Relaxed surfaces of Ti2ZnN (P63/mmc)

Miller indices refer to the conventional cell with roughly a = 3.0 Å, c = 13.5 Å. A slab's termination, or an adsorbate's site, needn't be the most stable one. Unless it was free, the lattice is the bulk crystal's, which may come from another functional.

A (10-12) slab (10 N, 20 Ti and 10 Zn atoms), relaxed in r2SCAN:
40
Lattice="3.0048 0 0 0 14.2852 0 0 0 26.8288" pbc="T T F"
Ti 0 10.227 7.569
Ti 1.502 5.516 8.257
N 0 4.18 8.447
N 1.502 11.24 8.409
Zn 0 7.721 8.53
Ti 1.502 2.887 9.003
Zn 0 0.521 9.218
Ti 0 12.034 9.601
Ti 1.502 9.637 9.83
Ti 0 4.689 10.559
Zn 1.502 6.994 10.738
N 1.502 3.329 11.007
N 0 10.478 10.991
Zn 1.502 13.844 11.328
Ti 0 1.973 11.432
Ti 0 8.785 12.227
Ti 1.502 11.218 12.176
Ti 1.502 3.776 13.016
Zn 0 6.119 13.028
N 0 2.402 13.414
N 1.502 9.545 13.414
Ti 1.502 1.028 13.813
Zn 0 12.97 13.801
Ti 0 10.305 14.602
Ti 1.502 7.872 14.653
Ti 0 2.831 15.397
Zn 1.502 5.245 15.501
N 1.502 1.476 15.822
N 0 8.612 15.838
Zn 1.502 12.096 16.09
Ti 0 0.115 16.27
Ti 1.502 9.453 16.999
Ti 0 7.056 17.227
Zn 0 4.283 17.611
Ti 1.502 1.917 17.826
Zn 0 11.368 18.299
N 0 0.625 18.382
N 1.502 7.849 18.42
Ti 1.502 13.573 18.572
Ti 0 8.862 19.26

A (10-13) slab (20 N, 40 Ti and 20 Zn atoms), relaxed in r2SCAN:
80
Lattice="3.0048 0 0 0 30.8497 0 0 0 25.9218" pbc="T T F"
N 0 30.597 7.42
N 0 22.414 8.347
Ti 0 28.921 8.298
Ti 1.502 0.436 8.38
N 1.502 7.075 8.395
Ti 0 8.424 8.434
Ti 1.502 13.46 8.398
Ti 1.502 23.766 8.359
Zn 1.502 3.266 8.514
Zn 0 18.642 8.451
Ti 0 15.84 8.634
Ti 0 5.691 8.713
Ti 1.502 21.03 8.667
Zn 0 26.043 8.783
Zn 1.502 10.68 8.877
N 1.502 29.523 9.52
N 0 14.076 9.63
Zn 0 1.968 10.443
Zn 1.502 17.359 10.52
Ti 0 22.545 10.506
Ti 1.502 27.647 10.471
Ti 1.502 7.18 10.566
Ti 0 12.256 10.59
N 1.502 21.133 10.713
N 0 5.765 10.758
Ti 0 30.05 10.843
Ti 1.502 4.352 10.924
Ti 1.502 14.631 10.919
Ti 0 19.724 10.92
Zn 1.502 24.854 10.916
Zn 0 9.479 11.008
N 0 28.219 11.78
N 1.502 12.812 11.91
Zn 1.502 0.68 12.699
Ti 0 26.353 12.696
Ti 0 5.841 12.81
Ti 1.502 10.948 12.817
Zn 0 16.095 12.816
Ti 1.502 21.255 12.774
N 1.502 4.42 12.961
N 0 19.845 12.961
Ti 0 2.998 13.112
Ti 1.502 18.434 13.148
Zn 0 23.594 13.105
Ti 1.502 28.741 13.105
Zn 1.502 8.16 13.223
Ti 0 13.336 13.225
N 1.502 26.878 14.012
N 0 11.47 14.141
Zn 0 30.21 14.914
Ti 1.502 4.488 14.998
Zn 1.502 14.835 15.006
Ti 0 19.965 15.002
Ti 1.502 25.059 15.003
Ti 0 9.639 15.079
N 0 3.075 15.164
N 1.502 18.556 15.208
Ti 0 27.434 15.331
Ti 1.502 1.66 15.356
Ti 0 17.145 15.416
Zn 1.502 22.331 15.402
Zn 0 6.872 15.478
Ti 1.502 12.042 15.45
N 0 25.613 16.291
N 1.502 10.166 16.402
Zn 1.502 29.01 17.045
Zn 0 13.646 17.139
Ti 0 3.148 17.209
Ti 1.502 18.66 17.255
Ti 0 23.849 17.288
Zn 1.502 5.573 17.407
Ti 0 0.416 17.488
N 1.502 1.765 17.526
Ti 1.502 8.404 17.542
Zn 0 21.047 17.471
Ti 1.502 26.229 17.524
Ti 0 10.769 17.624
Ti 1.502 15.923 17.563
N 0 17.275 17.575
N 0 9.092 18.502

A (10-18) slab (16 N, 32 Ti and 16 Zn atoms), relaxed in r2SCAN:
64
Lattice="3.0048 0 0 0 24.7058 0 0 0 25.4701" pbc="T T F"
Ti 1.502 2.19 7.397
Zn 1.502 22.624 7.547
N 0 3.573 7.691
Ti 0 13.917 7.863
N 0 15.894 7.93
Ti 0 17.789 7.89
Ti 1.502 4.773 8.307
Ti 0 24.703 8.696
Zn 1.502 8.072 8.777
Zn 0 20.504 8.81
Ti 1.502 11.646 9.131
N 1.502 1.353 9.224
N 1.502 13.717 9.219
Ti 1.502 15.796 9.267
Ti 0 2.73 9.697
Zn 0 6.381 9.95
Zn 1.502 18.474 10.157
Ti 1.502 22.532 10.151
Ti 0 9.433 10.583
N 0 11.51 10.551
Ti 0 13.576 10.622
N 0 23.893 10.618
Ti 1.502 0.533 11.09
Zn 1.502 4.553 11.199
Zn 0 16.232 11.593
Ti 0 20.356 11.557
Ti 1.502 7.277 12.045
N 1.502 9.333 12.008
Ti 1.502 11.389 11.99
N 1.502 21.709 12.034
Zn 0 2.48 12.494
Ti 0 23.048 12.512
Zn 1.502 14.04 12.976
Ti 1.502 18.177 12.958
Ti 0 9.243 13.425
N 0 19.516 13.436
Ti 0 5.131 13.48
N 0 7.186 13.462
Zn 1.502 0.288 13.877
Ti 1.502 20.869 13.913
Zn 0 11.967 14.271
Ti 0 15.987 14.38
Ti 1.502 2.944 14.848
N 1.502 5.01 14.919
Ti 1.502 7.087 14.887
N 1.502 17.333 14.852
Ti 0 18.694 15.319
Zn 0 22.751 15.313
Zn 1.502 10.138 15.52
Ti 1.502 13.79 15.773
Ti 0 0.723 16.203
N 0 15.166 16.246
N 0 2.802 16.251
Ti 0 4.874 16.339
Zn 0 8.448 16.693
Zn 1.502 20.721 16.66
Ti 1.502 16.523 16.774
Ti 0 11.747 17.164
N 1.502 0.626 17.54
Ti 1.502 2.603 17.607
Ti 1.502 23.436 17.58
N 1.502 12.947 17.779
Zn 0 18.601 17.923
Ti 0 14.33 18.073

A (10-13) slab (10 N, 20 Ti and 10 Zn atoms), relaxed in r2SCAN with the first 16 atoms held:
40
Lattice="3.0048 0 0 1.5024 15.4249 0 0 0 24.9948" pbc="T T F"
Zn 3.005 1.99 10.53
Ti 1.502 7.146 10.538
Ti 3.005 12.26 10.521
N 3.005 5.737 10.717
Ti 1.502 4.328 10.895
Zn 3.005 9.483 10.904
Ti 1.502 14.639 10.912
N 1.502 12.791 11.839
Zn 1.502 0.673 12.774
Ti 3.005 5.829 12.782
Ti 1.502 10.943 12.766
N 1.502 4.42 12.961
Ti 3.005 3.011 13.14
Zn 1.502 8.166 13.148
Ti 3.005 13.322 13.156
N 3.005 11.474 14.083
N 1.502 15.197 7.476
Ti 1.502 0.457 8.437
N 1.502 7.044 8.363
Ti 3.005 8.392 8.383
Ti 1.502 13.523 8.355
Zn 1.502 3.249 8.504
Ti 3.005 5.662 8.678
Zn 1.502 10.667 8.807
N 3.005 14.127 9.579
Ti 1.502 4.529 15.007
Zn 1.502 14.809 14.962
Ti 3.005 9.641 15.051
N 3.005 3.117 15.199
Ti 1.502 1.702 15.389
Zn 3.005 6.898 15.418
Ti 1.502 12.02 15.403
N 1.502 10.185 16.343
Zn 3.005 13.604 17.114
Ti 3.005 3.197 17.245
Ti 1.502 8.407 17.318
Ti 3.005 0.456 17.522
Zn 1.502 5.593 17.478
N 1.502 1.807 17.552
Ti 3.005 10.788 17.58

A (10-14) slab (10 N, 20 Ti and 10 Zn atoms), relaxed in r2SCAN with the first 14 atoms held:
40
Lattice="3.0048 0 0 0 16.8917 0 0 0 24.2841" pbc="T T F"
Ti 0 12.432 10.786
Zn 0 15.235 10.776
Ti 1.502 0.611 11.449
N 0 2.031 11.459
Ti 1.502 3.452 11.469
N 0 10.477 11.459
Zn 0 5.72 12.142
Ti 0 8.522 12.132
Ti 1.502 10.829 12.835
Zn 1.502 13.631 12.825
N 1.502 0.428 13.508
Ti 0 1.848 13.518
N 1.502 8.874 13.508
Ti 0 15.899 13.498
N 0 5.23 7.273
Ti 1.502 3.828 7.432
N 0 13.41 7.448
Ti 1.502 6.571 7.471
Ti 0 11.639 8.106
Zn 0 8.756 8.179
Ti 1.502 13.974 8.486
Zn 1.502 16.729 8.919
Ti 0 2.189 9.4
N 1.502 3.62 9.436
Ti 0 5.053 9.43
N 1.502 12.083 9.398
Ti 1.502 10.094 10.088
Zn 1.502 7.285 10.154
Zn 1.502 4.165 14.233
Ti 1.502 6.937 14.227
Zn 0 12.267 14.635
Ti 0 9.262 14.873
Ti 1.502 14.41 15.501
Ti 1.502 0.259 15.552
N 0 7.32 15.572
N 0 15.739 15.679
Zn 0 2.616 16.097
Ti 0 5.439 16.328
Zn 1.502 10.991 16.276
Ti 1.502 7.761 16.871

A (10-15) slab (24 N, 48 Ti and 24 Zn atoms), relaxed in r2SCAN:
96
Lattice="3.0048 0 0 0 37.2169 0 0 0 25.8623" pbc="T T F"
N 0 36.78 7.39
Ti 1.502 16.472 7.833
Ti 0 34.972 7.906
N 0 8.358 8.145
Zn 1.502 13.158 8.089
Ti 1.502 6.946 8.175
Ti 0 25.583 8.181
N 1.502 26.995 8.155
Zn 0 31.651 8.199
Ti 1.502 9.67 8.442
Ti 1.502 0.047 8.479
Ti 0 28.301 8.473
Ti 0 18.703 8.625
Zn 1.502 2.793 9.247
N 0 16.754 9.178
Zn 0 21.479 9.166
N 1.502 35.306 9.223
Zn 0 11.693 9.549
Ti 0 14.749 9.656
Zn 1.502 30.239 9.709
Ti 1.502 33.275 9.755
Ti 0 5.119 9.965
Ti 1.502 23.738 9.955
N 1.502 6.549 10.151
N 0 25.172 10.153
Ti 0 7.981 10.29
Ti 1.502 26.61 10.295
Ti 1.502 16.988 10.553
Ti 0 35.545 10.624
Zn 0 1.113 10.847
Zn 1.502 19.724 10.869
N 1.502 14.991 11.07
Zn 1.502 10.154 11.199
N 0 33.565 11.153
Zn 0 28.716 11.309
Ti 1.502 12.961 11.466
Ti 0 31.544 11.582
Ti 0 21.938 11.848
Ti 1.502 3.336 11.851
N 0 4.76 11.993
N 1.502 23.362 11.982
Ti 1.502 6.176 12.162
Ti 0 24.777 12.155
Ti 0 15.18 12.457
Ti 1.502 33.766 12.552
Zn 0 17.961 12.76
Zn 1.502 36.572 12.766
N 0 13.156 12.873
N 1.502 31.752 12.99
Zn 0 8.336 13.096
Zn 1.502 26.948 13.103
Ti 0 11.142 13.31
Ti 1.502 29.728 13.405
Ti 0 1.515 13.7
Ti 1.502 20.131 13.708
N 1.502 2.932 13.87
N 0 21.547 13.88
Ti 0 4.355 14.011
Ti 1.502 22.97 14.014
Ti 1.502 13.365 14.28
Ti 0 31.947 14.396
Zn 1.502 16.192 14.553
N 1.502 11.343 14.709
Zn 0 34.754 14.663
N 0 29.918 14.793
Zn 1.502 6.578 15.015
Zn 0 25.184 14.993
Ti 1.502 9.363 15.238
Ti 0 27.92 15.309
Ti 0 18.298 15.567
Ti 1.502 36.927 15.573
N 0 1.142 15.711
N 1.502 19.736 15.71
Ti 1.502 2.572 15.897
Ti 0 21.17 15.907
Ti 0 11.633 16.107
Zn 0 14.669 16.154
Ti 1.502 30.159 16.206
Zn 1.502 33.215 16.313
Zn 0 4.898 16.616
N 0 9.602 16.639
Zn 1.502 23.429 16.696
N 1.502 28.154 16.684
Ti 1.502 26.205 17.237
Ti 0 7.644 17.384
Ti 1.502 16.607 17.389
Ti 0 35.239 17.421
Ti 0 0.745 17.687
Zn 1.502 13.257 17.664
N 0 17.913 17.707
Ti 1.502 19.325 17.681
N 1.502 36.55 17.717
Zn 0 31.75 17.773
Ti 1.502 9.937 17.957
Ti 0 28.436 18.03
N 1.502 8.128 18.472

A (10-17) slab (14 N, 28 Ti and 14 Zn atoms), relaxed in r2SCAN with the first 22 atoms held:
56
Lattice="3.0048 0 0 1.5024 22.5566 0 0 0 25.1876" pbc="T T F"
N 3.005 16.252 10.534
Ti 3.005 14.188 10.649
Ti 1.502 2.559 10.905
Zn 3.005 21.016 11.174
N 3.005 3.923 11.302
Zn 1.502 9.387 11.43
Ti 1.502 5.287 11.698
Ti 1.502 16.215 11.954
N 1.502 14.151 12.069
Ti 1.502 12.086 12.184
Ti 3.005 0.458 12.44
Zn 1.502 18.914 12.709
N 1.502 1.822 12.837
Zn 3.005 7.286 12.964
Ti 3.005 3.185 13.233
Ti 3.005 14.113 13.489
N 3.005 12.049 13.604
Ti 3.005 9.985 13.719
Ti 3.005 20.913 13.975
Zn 3.005 16.813 14.243
N 1.502 22.277 14.371
Zn 1.502 5.184 14.499
Ti 3.005 22.306 7.428
Ti 3.005 18.428 7.64
N 3.005 20.407 7.567
Ti 1.502 6.742 7.897
N 3.005 8.14 8.107
Zn 1.502 2.455 8.218
Ti 1.502 9.38 8.63
Zn 1.502 12.862 8.851
Ti 1.502 20.395 8.905
N 1.502 18.325 9.005
Ti 1.502 16.257 9.082
Ti 3.005 4.639 9.348
Zn 3.005 0.528 9.669
N 1.502 6.012 9.781
Zn 3.005 11.188 10.071
Ti 3.005 7.398 10.153
Ti 3.005 18.295 10.416
Ti 1.502 1.113 14.765
Ti 1.502 12.024 15.03
N 1.502 9.957 15.145
Ti 1.502 7.89 15.274
Ti 1.502 18.809 15.516
Zn 1.502 15.037 15.601
N 3.005 20.204 15.892
Zn 3.005 3.233 15.978
Ti 1.502 21.583 16.335
Ti 3.005 9.887 16.489
N 3.005 7.911 16.629
Ti 3.005 6.013 16.74
Zn 3.005 13.375 16.819
Ti 3.005 16.842 17.052
Zn 1.502 1.178 17.363
N 1.502 18.083 17.573
Ti 3.005 19.484 17.775

A (10-14) slab (10 N, 20 Ti and 10 Zn atoms), relaxed in r2SCAN:
40
Lattice="3.0048 0 0 0 16.8917 0 0 0 24.2642" pbc="T T F"
Zn 0 1.383 7.532
Ti 0 15.452 7.481
N 0 5.217 7.914
Ti 1.502 3.797 8.038
Ti 1.502 6.558 8.129
N 0 13.665 8.118
Zn 0 8.82 8.785
Ti 0 11.767 8.781
Ti 1.502 14.026 9.411
Zn 1.502 16.804 9.436
Ti 0 2.182 10.09
N 1.502 3.609 10.071
Ti 0 5.039 10.067
N 1.502 12.089 10.093
Ti 1.502 10.135 10.725
Zn 1.502 7.297 10.784
Ti 0 12.437 11.478
Zn 0 15.257 11.452
Ti 1.502 0.612 12.139
N 0 2.031 12.132
Ti 1.502 3.451 12.125
N 0 10.477 12.132
Zn 0 5.698 12.812
Ti 0 8.518 12.786
Ti 1.502 10.82 13.539
Zn 1.502 13.658 13.48
N 1.502 0.454 14.193
Ti 0 1.881 14.174
N 1.502 8.866 14.172
Ti 0 15.915 14.198
Zn 1.502 4.151 14.828
Ti 1.502 6.929 14.853
Ti 0 9.187 15.483
Zn 0 12.135 15.479
N 0 7.29 16.146
Ti 1.502 14.397 16.135
Ti 1.502 0.266 16.227
N 0 15.738 16.35
Zn 0 2.68 16.732
Ti 0 5.503 16.784

A (10-15) slab (12 N, 24 Ti and 12 Zn atoms), relaxed in r2SCAN with the first 18 atoms held:
48
Lattice="3.0048 0 0 1.5024 18.6085 0 0 0 25.5523" pbc="T T F"
Ti 1.502 9.313 10.761
Ti 3.005 18.314 11.071
N 3.005 1.116 11.237
Ti 1.502 2.527 11.403
Ti 3.005 11.528 11.713
Zn 3.005 14.314 12.012
N 3.005 9.511 12.167
Zn 3.005 4.707 12.322
Ti 3.005 7.494 12.621
Ti 1.502 16.495 12.931
N 3.005 17.905 13.097
Ti 3.005 0.707 13.264
Ti 1.502 9.708 13.574
Zn 1.502 12.495 13.873
N 1.502 7.691 14.028
Zn 1.502 2.887 14.183
Ti 1.502 5.674 14.481
Ti 3.005 14.675 14.792
Ti 1.502 3.366 7.431
N 3.005 4.78 7.439
Ti 1.502 6.09 7.786
Ti 3.005 14.961 8.076
Zn 3.005 17.765 8.431
N 3.005 13.112 8.508
Zn 3.005 8.24 8.679
Ti 3.005 11.158 8.972
Ti 3.005 1.494 9.193
N 1.502 2.918 9.398
Ti 3.005 4.346 9.557
Ti 1.502 13.338 9.834
Zn 1.502 16.102 10.172
N 1.502 11.329 10.305
Zn 1.502 6.499 10.512
N 1.502 16.099 14.953
Ti 3.005 17.524 15.106
Ti 3.005 7.904 15.434
Zn 3.005 10.967 15.498
N 3.005 5.893 15.892
Zn 3.005 1.107 16.012
Ti 3.005 3.88 16.352
Ti 1.502 12.991 16.627
N 3.005 14.296 16.945
Zn 1.502 9.535 16.971
Ti 1.502 15.713 16.962
Ti 1.502 6.041 17.231
N 1.502 4.116 17.686
Zn 3.005 18.058 17.723
Ti 1.502 2.254 18.091

A (11-28) slab (20 N, 40 Ti and 20 Zn atoms), relaxed in r2SCAN:
80
Lattice="5.2045 0 0 0 17.9289 0 0 0 25.4548" pbc="T T F"
Ti 0.705 4.548 7.454
Ti 4.5 13.512 7.454
N 4.929 2.964 7.744
N 0.275 11.928 7.744
Ti 4.206 1.146 8.142
Ti 0.998 10.111 8.142
Zn 2.128 6.894 8.213
Zn 3.076 15.859 8.213
Ti 3.332 3.813 8.649
Ti 1.872 12.777 8.649
Zn 4.523 6.456 8.713
Zn 0.682 15.421 8.713
N 2.573 1.907 8.838
N 2.631 10.871 8.838
Ti 1.738 0.068 9.241
Ti 3.467 9.032 9.241
Ti 0.844 2.691 9.475
Ti 4.361 11.656 9.475
N 5.174 0.887 9.907
N 0.031 9.851 9.907
Zn 1.331 5.302 10.036
Zn 3.874 14.267 10.036
Ti 0.863 8.02 10.291
Ti 4.342 16.984 10.291
Ti 3.469 1.718 10.768
Ti 1.736 10.682 10.768
N 2.627 8.839 11.057
N 2.577 17.804 11.057
Zn 4.446 4.217 11.252
Zn 0.759 13.181 11.252
Ti 3.47 6.944 11.368
Ti 1.734 15.908 11.368
Ti 0.835 0.745 11.788
Ti 4.37 9.71 11.788
Zn 1.76 3.475 12.022
Zn 3.445 12.439 12.022
N 5.185 7.868 12.177
N 0.02 16.832 12.177
Ti 0.837 6.048 12.565
Ti 4.367 15.013 12.565
Ti 1.765 8.658 12.89
Ti 3.439 17.622 12.89
N 2.622 6.839 13.278
N 2.583 15.803 13.278
Zn 4.362 2.267 13.433
Zn 0.842 11.231 13.433
Ti 3.437 4.997 13.667
Ti 1.768 13.961 13.667
Ti 4.336 7.762 14.087
Ti 0.868 16.727 14.087
Zn 1.844 1.525 14.203
Zn 3.361 10.49 14.203
N 5.179 5.867 14.398
N 0.025 14.831 14.398
Ti 0.867 4.024 14.687
Ti 4.338 12.989 14.687
Ti 1.74 6.687 15.164
Ti 3.465 15.651 15.164
Zn 3.933 0.44 15.419
Zn 1.271 9.404 15.419
N 2.572 4.855 15.548
N 2.633 13.82 15.548
Ti 3.446 3.051 15.98
Ti 1.759 12.015 15.98
Ti 4.34 5.674 16.214
Ti 0.864 14.638 16.214
N 5.176 3.835 16.617
N 0.029 12.799 16.617
Zn 3.284 8.25 16.742
Zn 1.92 17.214 16.742
Ti 0.73 1.929 16.806
Ti 4.474 10.894 16.806
Zn 0.474 7.812 17.241
Zn 4.731 16.776 17.241
Ti 1.604 4.596 17.312
Ti 3.601 13.56 17.312
N 2.327 2.778 17.71
N 2.877 11.743 17.71
Ti 3.307 1.194 18
Ti 1.897 10.159 18
